Relaxed structures from a DFT study of these cases:
- a 2-atom Cu cluster on bare RuAl(110)
- a single Cu adatom on bare RuAl(110)
- a 3-atom Cu cluster on bare RuAl(110)
- a 4-atom Cu cluster on bare RuAl(110)
- a 5-atom Cu cluster on bare RuAl(110)
- a 6-atom Cu cluster on bare RuAl(110)

They can include metastable forms and reference structures, such as a clean host or a free molecule. Learned potentials proposed many of the starting structures, and made any amorphous part.

A slab (Al32Cu5Ru32), relaxed in PBEsol with the first 32 atoms held:
69
Lattice="11.9071 0 0 -5.9535 8.4196 0 0 0 24.8" pbc="T T F"
Al 1.488 0 2
Al 4.465 0 2
Al 7.442 0 2
Al 10.419 0 2
Ru 0 2.105 2
Ru 2.977 2.105 2
Ru 5.954 2.105 2
Ru 8.93 2.105 2
Al -1.488 4.21 2
Al 1.488 4.21 2
Al 4.465 4.21 2
Al 7.442 4.21 2
Ru -2.977 6.315 2
Ru 0 6.315 2
Ru 2.977 6.315 2
Ru 5.954 6.315 2
Ru 0 0 4.105
Ru 2.977 0 4.105
Ru 5.954 0 4.105
Ru 8.93 0 4.105
Al -1.488 2.105 4.105
Al 1.488 2.105 4.105
Al 4.465 2.105 4.105
Al 7.442 2.105 4.105
Ru -2.977 4.21 4.105
Ru 0 4.21 4.105
Ru 2.977 4.21 4.105
Ru 5.954 4.21 4.105
Al -4.465 6.315 4.105
Al -1.488 6.315 4.105
Al 1.488 6.315 4.105
Al 4.465 6.315 4.105
Al 4.463 8.416 6.138
Al 1.457 0.004 6.198
Al 4.467 0.002 6.157
Al 7.475 0.006 6.199
Ru -0.006 2.104 6.209
Ru 2.969 2.096 6.22
Ru 5.963 2.098 6.22
Ru 8.936 2.105 6.209
Al -1.489 4.212 6.217
Al 1.478 4.199 6.192
Al 4.465 4.196 6.176
Al 7.452 4.202 6.193
Ru -3.016 6.323 6.168
Ru 0.04 6.323 6.17
Ru 2.986 6.305 6.193
Ru 5.942 6.306 6.193
Al -1.489 6.293 8.093
Ru 2.984 0.005 8.283
Ru 5.947 0.005 8.285
Ru 9.051 0.019 8.303
Ru 11.784 0.024 8.298
Al 4.466 2.084 8.342
Al -1.491 2.227 8.324
Ru 2.974 4.166 8.26
Ru 5.956 4.167 8.259
Ru 0.05 4.266 8.334
Ru 8.882 4.268 8.336
Al 4.464 6.247 8.321
Al 1.586 6.331 8.322
Al 7.343 6.334 8.317
Al 1.447 2.077 8.353
Al 7.484 2.078 8.354
Cu -2.792 6.326 10.075
Cu -0.192 6.324 10.076
Cu -4.385 8.248 10.201
Cu 1.407 8.235 10.205
Cu -1.491 8.401 10.296

A slab (Al32Cu5Ru32), relaxed in PBEsol with the first 32 atoms held:
69
Lattice="11.9071 0 0 -5.9535 8.4196 0 0 0 24.8" pbc="T T F"
Al 1.488 0 2
Al 4.465 0 2
Al 7.442 0 2
Al 10.419 0 2
Ru 0 2.105 2
Ru 2.977 2.105 2
Ru 5.954 2.105 2
Ru 8.93 2.105 2
Al -1.488 4.21 2
Al 1.488 4.21 2
Al 4.465 4.21 2
Al 7.442 4.21 2
Ru -2.977 6.315 2
Ru 0 6.315 2
Ru 2.977 6.315 2
Ru 5.954 6.315 2
Ru 0 0 4.105
Ru 2.977 0 4.105
Ru 5.954 0 4.105
Ru 8.93 0 4.105
Al -1.488 2.105 4.105
Al 1.488 2.105 4.105
Al 4.465 2.105 4.105
Al 7.442 2.105 4.105
Ru -2.977 4.21 4.105
Ru 0 4.21 4.105
Ru 2.977 4.21 4.105
Ru 5.954 4.21 4.105
Al -4.465 6.315 4.105
Al -1.488 6.315 4.105
Al 1.488 6.315 4.105
Al 4.465 6.315 4.105
Al 4.468 4.212 6.141
Al 10.422 0.003 6.236
Ru 0.036 2.114 6.172
Ru 2.991 2.101 6.19
Ru 5.944 2.102 6.184
Ru 8.894 2.099 6.175
Al -1.52 4.21 6.19
Al 1.52 4.221 6.191
Al 7.435 4.218 6.191
Ru -2.979 6.319 6.217
Ru -0.004 6.303 6.224
Ru 2.985 6.326 6.224
Ru 5.947 6.32 6.215
Al -4.464 8.414 6.157
Al -1.485 8.413 6.169
Al 1.479 8.409 6.161
Al 10.435 2.072 8.107
Ru 5.857 4.226 8.246
Ru -2.989 8.371 8.239
Ru 0.006 8.375 8.244
Ru 0.147 0.03 8.334
Ru 8.788 0.047 8.334
Al 4.466 2.033 8.311
Al 1.59 2.138 8.31
Al 7.336 2.151 8.32
Ru 0.004 4.208 8.271
Ru 3.093 4.227 8.291
Ru 8.892 4.166 8.343
Al 7.427 6.247 8.34
Al 4.465 6.438 8.343
Al -1.509 6.277 8.356
Al 1.517 6.265 8.359
Cu -0.141 2.031 10.126
Cu 9.132 2.103 10.074
Cu 1.407 3.971 10.196
Cu 4.47 8.407 10.184
Cu -1.365 4.145 10.275

A slab (Al32Cu5Ru32), relaxed in PBEsol with the first 32 atoms held:
69
Lattice="11.9071 0 0 -5.9535 8.4196 0 0 0 24.8" pbc="T T F"
Al 1.488 0 2
Al 4.465 0 2
Al 7.442 0 2
Al 10.419 0 2
Ru 0 2.105 2
Ru 2.977 2.105 2
Ru 5.954 2.105 2
Ru 8.93 2.105 2
Al -1.488 4.21 2
Al 1.488 4.21 2
Al 4.465 4.21 2
Al 7.442 4.21 2
Ru -2.977 6.315 2
Ru 0 6.315 2
Ru 2.977 6.315 2
Ru 5.954 6.315 2
Ru 0 0 4.105
Ru 2.977 0 4.105
Ru 5.954 0 4.105
Ru 8.93 0 4.105
Al -1.488 2.105 4.105
Al 1.488 2.105 4.105
Al 4.465 2.105 4.105
Al 7.442 2.105 4.105
Ru -2.977 4.21 4.105
Ru 0 4.21 4.105
Ru 2.977 4.21 4.105
Ru 5.954 4.21 4.105
Al -4.465 6.315 4.105
Al -1.488 6.315 4.105
Al 1.488 6.315 4.105
Al 4.465 6.315 4.105
Ru 0.024 2.105 6.183
Ru 2.977 2.105 6.199
Ru 5.93 2.105 6.183
Ru 8.93 2.105 6.173
Al -1.474 4.216 6.186
Al 1.484 4.213 6.185
Al 4.469 4.213 6.185
Al 7.427 4.216 6.185
Ru -2.976 6.32 6.198
Ru 0 6.315 6.205
Ru 2.977 6.31 6.198
Ru 5.954 6.315 6.204
Al -4.469 8.417 6.186
Al -1.484 8.417 6.185
Al 1.474 8.414 6.186
Al 4.48 8.414 6.185
Al -1.487 2.106 8.175
Al 7.441 2.104 8.175
Ru 2.978 0.008 8.252
Ru 5.969 0 8.322
Al 1.477 2.103 8.339
Al 4.477 2.106 8.339
Ru -0.015 4.21 8.322
Ru 2.975 4.202 8.252
Ru 5.971 4.211 8.322
Ru -2.978 4.301 8.278
Al -4.481 6.347 8.334
Al -1.472 6.343 8.334
Al 1.473 6.286 8.334
Al 4.481 6.283 8.334
Ru 2.978 8.329 8.278
Ru 5.936 8.419 8.322
Cu 7.624 0.795 10.2
Cu 10.238 0.798 10.2
Cu -1.671 3.414 10.2
Cu 7.622 3.414 10.2
Cu 8.929 2.105 11.7

A slab (Al32Cu5Ru32), relaxed in PBEsol with the first 32 atoms held:
69
Lattice="11.9071 0 0 -5.9535 8.4196 0 0 0 24.8" pbc="T T F"
Al 1.488 0 2
Al 4.465 0 2
Al 7.442 0 2
Al 10.419 0 2
Ru 0 2.105 2
Ru 2.977 2.105 2
Ru 5.954 2.105 2
Ru 8.93 2.105 2
Al -1.488 4.21 2
Al 1.488 4.21 2
Al 4.465 4.21 2
Al 7.442 4.21 2
Ru -2.977 6.315 2
Ru 0 6.315 2
Ru 2.977 6.315 2
Ru 5.954 6.315 2
Ru 0 0 4.105
Ru 2.977 0 4.105
Ru 5.954 0 4.105
Ru 8.93 0 4.105
Al -1.488 2.105 4.105
Al 1.488 2.105 4.105
Al 4.465 2.105 4.105
Al 7.442 2.105 4.105
Ru -2.977 4.21 4.105
Ru 0 4.21 4.105
Ru 2.977 4.21 4.105
Ru 5.954 4.21 4.105
Al -4.465 6.315 4.105
Al -1.488 6.315 4.105
Al 1.488 6.315 4.105
Al 4.465 6.315 4.105
Al 4.476 0.008 6.17
Al 7.442 0.006 6.16
Al 10.408 0.008 6.17
Ru 0.009 2.101 6.216
Ru 2.968 2.101 6.216
Ru 5.963 2.109 6.216
Ru 8.921 2.11 6.216
Al -1.478 4.202 6.168
Al 1.489 4.204 6.162
Al 4.455 4.203 6.168
Al 7.442 4.212 6.229
Ru -2.959 6.314 6.187
Ru 0.016 6.315 6.169
Ru 2.961 6.315 6.169
Ru 5.936 6.315 6.187
Al -4.465 8.418 6.228
Al -4.465 6.313 8.219
Ru 6.002 0.049 8.252
Ru 8.882 0.05 8.252
Al 4.466 2.101 8.325
Al 10.418 2.101 8.325
Ru 0.041 4.159 8.252
Ru 2.936 4.16 8.252
Ru -2.872 4.251 8.316
Ru 5.849 4.251 8.317
Al -1.349 6.318 8.261
Al 1.488 6.31 8.286
Al 4.326 6.318 8.261
Ru -2.879 8.378 8.317
Ru 5.856 8.379 8.316
Al 1.489 1.988 8.369
Al 7.442 2.229 8.369
Cu -2.863 6.312 10.111
Cu 5.84 6.312 10.111
Cu 7.442 4.473 10.25
Cu -4.465 8.15 10.255
Cu 7.442 6.309 11.84

A slab (Al32Cu5Ru32, net moment 0.4 μB), relaxed in r2SCAN+rVV10 with the first 32 atoms held:
69
Lattice="11.9071 0 0 -5.9535 8.4196 0 0 0 24.8" pbc="T T F"
Al 1.488 0 2
Al 4.465 0 2
Al 7.442 0 2
Al 10.419 0 2
Ru 0 2.105 2
Ru 2.977 2.105 2
Ru 5.954 2.105 2
Ru 8.93 2.105 2
Al -1.488 4.21 2
Al 1.488 4.21 2
Al 4.465 4.21 2
Al 7.442 4.21 2
Ru -2.977 6.315 2
Ru 0 6.315 2
Ru 2.977 6.315 2
Ru 5.954 6.315 2
Ru 0 0 4.105
Ru 2.977 0 4.105
Ru 5.954 0 4.105
Ru 8.93 0 4.105
Al -1.488 2.105 4.105
Al 1.488 2.105 4.105
Al 4.465 2.105 4.105
Al 7.442 2.105 4.105
Ru -2.977 4.21 4.105
Ru 0 4.21 4.105
Ru 2.977 4.21 4.105
Ru 5.954 4.21 4.105
Al -4.465 6.315 4.105
Al -1.488 6.315 4.105
Al 1.488 6.315 4.105
Al 4.465 6.315 4.105
Al 4.471 4.209 6.147
Al 10.421 0.001 6.228
Ru 0.034 2.113 6.177
Ru 2.988 2.104 6.197
Ru 5.946 2.098 6.192
Ru 8.897 2.103 6.179
Al -1.515 4.214 6.191
Al 1.513 4.221 6.189
Al 7.433 4.218 6.197
Ru -2.979 6.319 6.216
Ru -0.005 6.311 6.229
Ru 2.984 6.319 6.221
Ru 5.947 6.317 6.214
Al -4.463 8.414 6.169
Al -1.491 8.416 6.172
Al 1.486 8.41 6.171
Al -1.469 2.083 8.102
Ru 0.119 0.026 8.35
Al 4.464 2.039 8.299
Al 1.574 2.13 8.301
Al 7.353 2.145 8.308
Ru 0.015 4.212 8.306
Ru 3.081 4.222 8.311
Ru 5.862 4.221 8.277
Al -1.512 6.271 8.333
Al 1.522 6.275 8.331
Al 7.425 6.254 8.312
Al 4.464 6.429 8.321
Ru -2.984 8.375 8.27
Ru 0 8.38 8.267
Ru 8.817 0.047 8.353
Ru 8.894 4.17 8.361
Cu -0.154 2.041 10.132
Cu 9.15 2.107 10.081
Cu 1.402 3.97 10.233
Cu 4.476 8.397 10.235
Cu -1.362 4.166 10.306

A slab (Al32Cu5Ru32), relaxed in RPBE with the first 32 atoms held:
69
Lattice="11.9071 0 0 -5.9535 8.4196 0 0 0 24.8" pbc="T T F"
Al 1.488 0 2
Al 4.465 0 2
Al 7.442 0 2
Al 10.419 0 2
Ru 0 2.105 2
Ru 2.977 2.105 2
Ru 5.954 2.105 2
Ru 8.93 2.105 2
Al -1.488 4.21 2
Al 1.488 4.21 2
Al 4.465 4.21 2
Al 7.442 4.21 2
Ru -2.977 6.315 2
Ru 0 6.315 2
Ru 2.977 6.315 2
Ru 5.954 6.315 2
Ru 0 0 4.105
Ru 2.977 0 4.105
Ru 5.954 0 4.105
Ru 8.93 0 4.105
Al -1.488 2.105 4.105
Al 1.488 2.105 4.105
Al 4.465 2.105 4.105
Al 7.442 2.105 4.105
Ru -2.977 4.21 4.105
Ru 0 4.21 4.105
Ru 2.977 4.21 4.105
Ru 5.954 4.21 4.105
Al -4.465 6.315 4.105
Al -1.488 6.315 4.105
Al 1.488 6.315 4.105
Al 4.465 6.315 4.105
Ru 0.029 2.113 6.23
Ru 2.987 2.101 6.244
Ru 5.947 2.1 6.235
Ru 8.899 2.102 6.228
Al 1.507 4.217 6.244
Al 4.469 4.209 6.212
Al 7.439 4.216 6.24
Al -4.467 8.413 6.235
Al -1.487 8.412 6.222
Al 1.483 8.407 6.236
Al 10.422 0.002 6.271
Al -1.507 4.208 6.267
Ru -2.98 6.314 6.261
Ru -0.005 6.302 6.27
Ru 2.983 6.32 6.271
Ru 5.949 6.317 6.262
Al -1.477 2.106 8.221
Ru 8.866 0.032 8.449
Al 1.566 2.105 8.414
Al 4.468 2.088 8.407
Al 7.358 2.106 8.407
Ru 0.042 4.206 8.43
Ru 3.039 4.226 8.404
Ru 5.912 4.228 8.362
Al -1.509 6.26 8.429
Al 1.506 6.311 8.448
Al 7.436 6.302 8.429
Al 4.466 6.377 8.44
Ru -2.956 8.392 8.362
Ru -0.028 8.39 8.365
Ru 0.065 0.023 8.455
Ru 8.868 4.175 8.466
Cu -0.145 2.05 10.329
Cu 9.107 2.123 10.276
Cu 1.414 4.062 10.454
Cu -1.389 4.255 10.48
Cu 4.468 8.322 10.463

A slab (Al32Cu5Ru32, net moment 1.1 μB), relaxed in r2SCAN+rVV10 with the first 32 atoms held:
69
Lattice="11.9071 0 0 -5.9535 8.4196 0 0 0 24.8" pbc="T T F"
Al 1.488 0 2
Al 4.465 0 2
Al 7.442 0 2
Al 10.419 0 2
Ru 0 2.105 2
Ru 2.977 2.105 2
Ru 5.954 2.105 2
Ru 8.93 2.105 2
Al -1.488 4.21 2
Al 1.488 4.21 2
Al 4.465 4.21 2
Al 7.442 4.21 2
Ru -2.977 6.315 2
Ru 0 6.315 2
Ru 2.977 6.315 2
Ru 5.954 6.315 2
Ru 0 0 4.105
Ru 2.977 0 4.105
Ru 5.954 0 4.105
Ru 8.93 0 4.105
Al -1.488 2.105 4.105
Al 1.488 2.105 4.105
Al 4.465 2.105 4.105
Al 7.442 2.105 4.105
Ru -2.977 4.21 4.105
Ru 0 4.21 4.105
Ru 2.977 4.21 4.105
Ru 5.954 4.21 4.105
Al -4.465 6.315 4.105
Al -1.488 6.315 4.105
Al 1.488 6.315 4.105
Al 4.465 6.315 4.105
Ru 0.022 2.105 6.191
Ru 2.977 2.105 6.202
Ru 5.932 2.105 6.191
Ru 8.93 2.105 6.185
Al -1.474 4.215 6.189
Al 1.487 4.212 6.19
Al 4.466 4.212 6.19
Al 7.427 4.215 6.189
Ru -2.977 6.319 6.197
Ru 0 6.315 6.205
Ru 2.977 6.311 6.197
Ru 5.954 6.315 6.205
Al -4.466 8.418 6.19
Al -1.487 8.418 6.19
Al 1.474 8.414 6.19
Al 4.48 8.414 6.189
Al -1.483 2.106 8.177
Al 7.437 2.105 8.177
Ru 2.978 0.006 8.28
Ru 5.968 0.001 8.347
Ru 11.892 0.001 8.347
Al 1.482 2.104 8.322
Al 4.471 2.106 8.322
Ru -0.014 4.209 8.347
Ru 2.976 4.203 8.28
Ru 5.969 4.209 8.347
Ru -2.977 4.3 8.302
Al -4.48 6.345 8.307
Al -1.473 6.344 8.307
Al 1.473 6.286 8.307
Al 4.48 6.285 8.307
Ru 2.977 8.33 8.302
Cu 7.624 0.802 10.222
Cu 10.238 0.803 10.222
Cu -1.67 3.408 10.222
Cu 7.623 3.407 10.222
Cu 8.93 2.105 11.732

A slab (Al32Cu5Ru32), relaxed in RPBE with the first 32 atoms held:
69
Lattice="11.9071 0 0 -5.9535 8.4196 0 0 0 24.8" pbc="T T F"
Al 1.488 0 2
Al 4.465 0 2
Al 7.442 0 2
Al 10.419 0 2
Ru 0 2.105 2
Ru 2.977 2.105 2
Ru 5.954 2.105 2
Ru 8.93 2.105 2
Al -1.488 4.21 2
Al 1.488 4.21 2
Al 4.465 4.21 2
Al 7.442 4.21 2
Ru -2.977 6.315 2
Ru 0 6.315 2
Ru 2.977 6.315 2
Ru 5.954 6.315 2
Ru 0 0 4.105
Ru 2.977 0 4.105
Ru 5.954 0 4.105
Ru 8.93 0 4.105
Al -1.488 2.105 4.105
Al 1.488 2.105 4.105
Al 4.465 2.105 4.105
Al 7.442 2.105 4.105
Ru -2.977 4.21 4.105
Ru 0 4.21 4.105
Ru 2.977 4.21 4.105
Ru 5.954 4.21 4.105
Al -4.465 6.315 4.105
Al -1.488 6.315 4.105
Al 1.488 6.315 4.105
Al 4.465 6.315 4.105
Ru 0.02 2.105 6.243
Ru 2.977 2.105 6.248
Ru 5.934 2.105 6.243
Ru 8.93 2.105 6.236
Al -1.477 4.213 6.246
Al 1.487 4.213 6.238
Al 4.467 4.213 6.238
Al 7.431 4.213 6.246
Ru -2.977 6.316 6.247
Ru 2.977 6.314 6.247
Al -4.467 8.416 6.238
Al -1.487 8.416 6.238
Al 1.477 8.417 6.246
Al 4.476 8.417 6.246
Ru 0 6.315 6.255
Ru 5.954 6.315 6.255
Al 7.444 2.105 8.305
Al 10.417 2.105 8.305
Ru 2.977 0.004 8.366
Ru 5.96 0 8.438
Ru 11.9 0 8.438
Al 1.485 2.105 8.438
Al 4.468 2.106 8.438
Ru -0.007 4.21 8.438
Ru 2.976 4.206 8.366
Ru 5.961 4.21 8.438
Ru -2.977 4.287 8.406
Al -4.479 6.338 8.426
Al -1.475 6.337 8.426
Al 1.475 6.293 8.426
Al 4.479 6.292 8.426
Ru 2.977 8.343 8.406
Cu 7.601 0.775 10.416
Cu 10.26 0.775 10.416
Cu -1.647 3.435 10.416
Cu 7.601 3.435 10.417
Cu 8.93 2.105 12.019

A slab (Al32Cu6Ru32), relaxed in PBEsol with the first 32 atoms held:
70
Lattice="11.9071 0 0 -5.9535 8.4196 0 0 0 24.8" pbc="T T F"
Al 1.488 0 2
Al 4.465 0 2
Al 7.442 0 2
Al 10.419 0 2
Ru 0 2.105 2
Ru 2.977 2.105 2
Ru 5.954 2.105 2
Ru 8.93 2.105 2
Al -1.488 4.21 2
Al 1.488 4.21 2
Al 4.465 4.21 2
Al 7.442 4.21 2
Ru -2.977 6.315 2
Ru 0 6.315 2
Ru 2.977 6.315 2
Ru 5.954 6.315 2
Ru 0 0 4.105
Ru 2.977 0 4.105
Ru 5.954 0 4.105
Ru 8.93 0 4.105
Al -1.488 2.105 4.105
Al 1.488 2.105 4.105
Al 4.465 2.105 4.105
Al 7.442 2.105 4.105
Ru -2.977 4.21 4.105
Ru 0 4.21 4.105
Ru 2.977 4.21 4.105
Ru 5.954 4.21 4.105
Al -4.465 6.315 4.105
Al -1.488 6.315 4.105
Al 1.488 6.315 4.105
Al 4.465 6.315 4.105
Al 7.409 0.004 6.197
Ru 0.013 2.107 6.19
Ru 2.964 2.103 6.19
Ru 5.917 2.119 6.174
Ru 8.968 2.091 6.174
Al -1.487 4.215 6.18
Al 1.488 4.218 6.157
Al 4.43 4.221 6.181
Al 7.476 4.206 6.198
Ru -2.974 6.314 6.213
Ru -0.002 6.315 6.213
Ru 2.972 6.335 6.231
Ru 5.958 6.294 6.231
Al -4.465 8.412 6.157
Al -1.49 8.415 6.182
Al 4.5 8.408 6.181
Al 7.444 2.106 8.117
Ru 0.035 4.24 8.245
Ru -3.017 8.392 8.245
Ru 5.881 0.035 8.346
Ru 8.972 0.013 8.263
Al -1.391 2.107 8.317
Al 1.487 2.107 8.316
Al 4.366 2.1 8.317
Ru -2.899 4.177 8.346
Ru 2.911 4.238 8.287
Ru 5.91 4.194 8.263
Al -1.489 6.319 8.339
Ru -5.886 8.392 8.287
Al 7.462 6.241 8.351
Al 4.466 6.315 8.399
Al 1.468 6.386 8.353
Cu 6.11 2.053 10.121
Cu 8.775 2.168 10.124
Cu 7.553 0.051 10.241
Cu 10.308 0.186 10.226
Cu 4.576 4.037 10.228
Cu 7.334 4.17 10.237

A slab (Al32Cu6Ru32), relaxed in PBEsol with the first 32 atoms held:
70
Lattice="11.9071 0 0 -5.9535 8.4196 0 0 0 24.8" pbc="T T F"
Al 1.488 0 2
Al 4.465 0 2
Al 7.442 0 2
Al 10.419 0 2
Ru 0 2.105 2
Ru 2.977 2.105 2
Ru 5.954 2.105 2
Ru 8.93 2.105 2
Al -1.488 4.21 2
Al 1.488 4.21 2
Al 4.465 4.21 2
Al 7.442 4.21 2
Ru -2.977 6.315 2
Ru 0 6.315 2
Ru 2.977 6.315 2
Ru 5.954 6.315 2
Ru 0 0 4.105
Ru 2.977 0 4.105
Ru 5.954 0 4.105
Ru 8.93 0 4.105
Al -1.488 2.105 4.105
Al 1.488 2.105 4.105
Al 4.465 2.105 4.105
Al 7.442 2.105 4.105
Ru -2.977 4.21 4.105
Ru 0 4.21 4.105
Ru 2.977 4.21 4.105
Ru 5.954 4.21 4.105
Al -4.465 6.315 4.105
Al -1.488 6.315 4.105
Al 1.488 6.315 4.105
Al 4.465 6.315 4.105
Al -1.489 4.206 6.149
Al 1.493 0.007 6.167
Al 4.468 0.013 6.167
Al 7.428 0.01 6.166
Ru -0.01 2.103 6.219
Ru 2.977 2.105 6.214
Ru 5.949 2.119 6.223
Ru 8.94 2.094 6.228
Al 1.482 4.204 6.184
Al 4.438 4.212 6.196
Al 7.475 4.202 6.174
Ru -2.958 6.321 6.177
Ru -0.013 6.316 6.174
Ru 2.955 6.32 6.187
Ru 5.973 6.307 6.184
Al 4.471 8.416 6.228
Ru 5.928 0.045 8.249
Ru -0.076 4.169 8.247
Al 4.484 6.331 8.205
Ru 2.995 0.052 8.252
Al 1.483 2.139 8.331
Ru -2.891 4.167 8.295
Ru 5.996 4.221 8.261
Ru 2.921 4.258 8.334
Al -4.338 6.296 8.26
Al -1.49 6.343 8.293
Al 1.358 6.29 8.278
Ru -5.84 8.386 8.323
Ru 2.865 8.366 8.312
Al 10.415 1.969 8.382
Al 7.458 2.119 8.359
Al 4.449 2.189 8.363
Cu 2.931 6.264 10.112
Cu 6.095 6.406 10.145
Cu 7.36 4.303 10.232
Cu 4.455 8.184 10.245
Cu 4.605 4.473 10.285
Cu 4.506 6.335 11.86

A slab (Al32Cu6Ru32), relaxed in PBEsol with the first 32 atoms held:
70
Lattice="11.9071 0 0 -5.9535 8.4196 0 0 0 24.8" pbc="T T F"
Al 1.488 0 2
Al 4.465 0 2
Al 7.442 0 2
Al 10.419 0 2
Ru 0 2.105 2
Ru 2.977 2.105 2
Ru 5.954 2.105 2
Ru 8.93 2.105 2
Al -1.488 4.21 2
Al 1.488 4.21 2
Al 4.465 4.21 2
Al 7.442 4.21 2
Ru -2.977 6.315 2
Ru 0 6.315 2
Ru 2.977 6.315 2
Ru 5.954 6.315 2
Ru 0 0 4.105
Ru 2.977 0 4.105
Ru 5.954 0 4.105
Ru 8.93 0 4.105
Al -1.488 2.105 4.105
Al 1.488 2.105 4.105
Al 4.465 2.105 4.105
Al 7.442 2.105 4.105
Ru -2.977 4.21 4.105
Ru 0 4.21 4.105
Ru 2.977 4.21 4.105
Ru 5.954 4.21 4.105
Al -4.465 6.315 4.105
Al -1.488 6.315 4.105
Al 1.488 6.315 4.105
Al 4.465 6.315 4.105
Al -1.488 4.214 6.117
Al 4.465 4.209 6.14
Al -4.468 8.413 6.144
Al 1.492 8.413 6.144
Al 4.465 0.004 6.239
Ru -0.014 2.102 6.193
Ru 2.941 2.109 6.182
Ru 5.989 2.108 6.182
Ru 8.945 2.101 6.193
Al 1.462 4.219 6.206
Al 7.469 4.218 6.207
Ru -2.97 6.325 6.232
Ru -0.007 6.325 6.232
Ru 2.973 6.307 6.23
Ru 5.958 6.308 6.23
Al 4.465 8.409 6.173
Al 4.466 2.029 8.123
Ru -5.905 8.367 8.237
Ru 2.929 8.368 8.237
Ru 2.789 0.045 8.341
Ru 6.142 0.046 8.342
Al 10.419 1.977 8.327
Al 1.379 2.178 8.307
Al 7.551 2.178 8.307
Ru -2.803 4.224 8.29
Ru -0.174 4.225 8.29
Ru 3.036 4.202 8.287
Ru 5.895 4.202 8.287
Al 1.453 6.218 8.372
Al 7.477 6.217 8.372
Al 4.465 6.334 8.364
Al -1.488 6.486 8.363
Cu 4.465 0.049 10.148
Cu 3.114 2.094 10.116
Cu 5.816 2.094 10.117
Cu 1.55 4.035 10.153
Cu 7.38 4.033 10.154
Cu 4.465 4.141 10.321

A slab (Al32Cu6Ru32), relaxed in PBEsol with the first 32 atoms held:
70
Lattice="11.9071 0 0 -5.9535 8.4196 0 0 0 24.8" pbc="T T F"
Al 1.488 0 2
Al 4.465 0 2
Al 7.442 0 2
Al 10.419 0 2
Ru 0 2.105 2
Ru 2.977 2.105 2
Ru 5.954 2.105 2
Ru 8.93 2.105 2
Al -1.488 4.21 2
Al 1.488 4.21 2
Al 4.465 4.21 2
Al 7.442 4.21 2
Ru -2.977 6.315 2
Ru 0 6.315 2
Ru 2.977 6.315 2
Ru 5.954 6.315 2
Ru 0 0 4.105
Ru 2.977 0 4.105
Ru 5.954 0 4.105
Ru 8.93 0 4.105
Al -1.488 2.105 4.105
Al 1.488 2.105 4.105
Al 4.465 2.105 4.105
Al 7.442 2.105 4.105
Ru -2.977 4.21 4.105
Ru 0 4.21 4.105
Ru 2.977 4.21 4.105
Ru 5.954 4.21 4.105
Al -4.465 6.315 4.105
Al -1.488 6.315 4.105
Al 1.488 6.315 4.105
Al 4.465 6.315 4.105
Al 4.476 0.012 6.181
Al 7.435 0.009 6.154
Al 10.392 0.005 6.18
Ru 0.004 2.088 6.221
Ru 2.979 2.1 6.22
Ru 5.958 2.123 6.22
Ru 8.932 2.111 6.22
Al -1.477 4.198 6.181
Al 1.482 4.201 6.155
Al 4.438 4.205 6.179
Al 7.469 4.214 6.196
Ru -2.935 6.314 6.174
Ru 0.008 6.315 6.182
Ru 2.959 6.315 6.198
Ru 5.918 6.315 6.175
Al -4.438 8.415 6.196
Al 7.425 6.314 8.111
Ru 5.997 0.033 8.246
Ru 0.041 4.177 8.246
Ru 8.863 0.024 8.285
Al 7.463 2.175 8.35
Ru 2.912 4.188 8.286
Ru 5.914 4.213 8.275
Ru -2.902 4.255 8.341
Al -1.388 6.315 8.32
Al 1.475 6.314 8.315
Al 4.375 6.316 8.319
Ru -2.902 8.374 8.34
Ru 5.915 8.416 8.275
Al 1.511 2.038 8.35
Al 4.452 2.101 8.363
Al 10.406 2.108 8.363
Cu -3.191 6.319 10.084
Cu 7.344 4.242 10.242
Cu 4.548 4.416 10.227
Cu 6.102 6.321 10.195
Cu 4.545 8.223 10.227
Cu -4.56 8.4 10.243

A slab (Al32Cu6Ru32), relaxed in PBEsol with the first 32 atoms held:
70
Lattice="11.9071 0 0 -5.9535 8.4196 0 0 0 24.8" pbc="T T F"
Al 1.488 0 2
Al 4.465 0 2
Al 7.442 0 2
Al 10.419 0 2
Ru 0 2.105 2
Ru 2.977 2.105 2
Ru 5.954 2.105 2
Ru 8.93 2.105 2
Al -1.488 4.21 2
Al 1.488 4.21 2
Al 4.465 4.21 2
Al 7.442 4.21 2
Ru -2.977 6.315 2
Ru 0 6.315 2
Ru 2.977 6.315 2
Ru 5.954 6.315 2
Ru 0 0 4.105
Ru 2.977 0 4.105
Ru 5.954 0 4.105
Ru 8.93 0 4.105
Al -1.488 2.105 4.105
Al 1.488 2.105 4.105
Al 4.465 2.105 4.105
Al 7.442 2.105 4.105
Ru -2.977 4.21 4.105
Ru 0 4.21 4.105
Ru 2.977 4.21 4.105
Ru 5.954 4.21 4.105
Al -4.465 6.315 4.105
Al -1.488 6.315 4.105
Al 1.488 6.315 4.105
Al 4.465 6.315 4.105
Al -1.488 4.214 6.137
Al 4.458 0.006 6.231
Ru -0.017 2.1 6.177
Ru 2.958 2.114 6.188
Ru 5.971 2.099 6.193
Ru 8.946 2.103 6.171
Al 1.453 4.22 6.178
Al 4.493 4.208 6.189
Al 7.449 4.214 6.191
Ru -2.966 6.317 6.22
Ru -0.011 6.328 6.226
Ru 2.981 6.303 6.224
Ru 5.954 6.314 6.217
Al -4.47 8.414 6.153
Al 1.504 8.412 6.155
Al 4.465 8.408 6.174
Al 4.425 2.072 8.227
Ru -2.865 4.246 8.245
Ru 2.979 8.365 8.249
Ru 2.83 0.022 8.316
Ru 6.093 0.062 8.305
Al 10.424 2.037 8.292
Al 1.366 2.147 8.26
Al 7.586 2.155 8.275
Ru -0.113 4.248 8.296
Ru 2.953 4.221 8.261
Ru 5.982 4.151 8.332
Al 7.452 6.239 8.341
Ru 5.969 8.359 8.252
Al 1.457 6.283 8.363
Al 4.488 6.257 8.372
Al -1.481 6.474 8.383
Cu 6.025 2.109 10.109
Cu 4.48 0.194 10.212
Cu 2.785 1.913 10.184
Cu 1.551 4.019 10.206
Cu 4.297 3.842 10.286
Cu 4.433 1.998 11.854
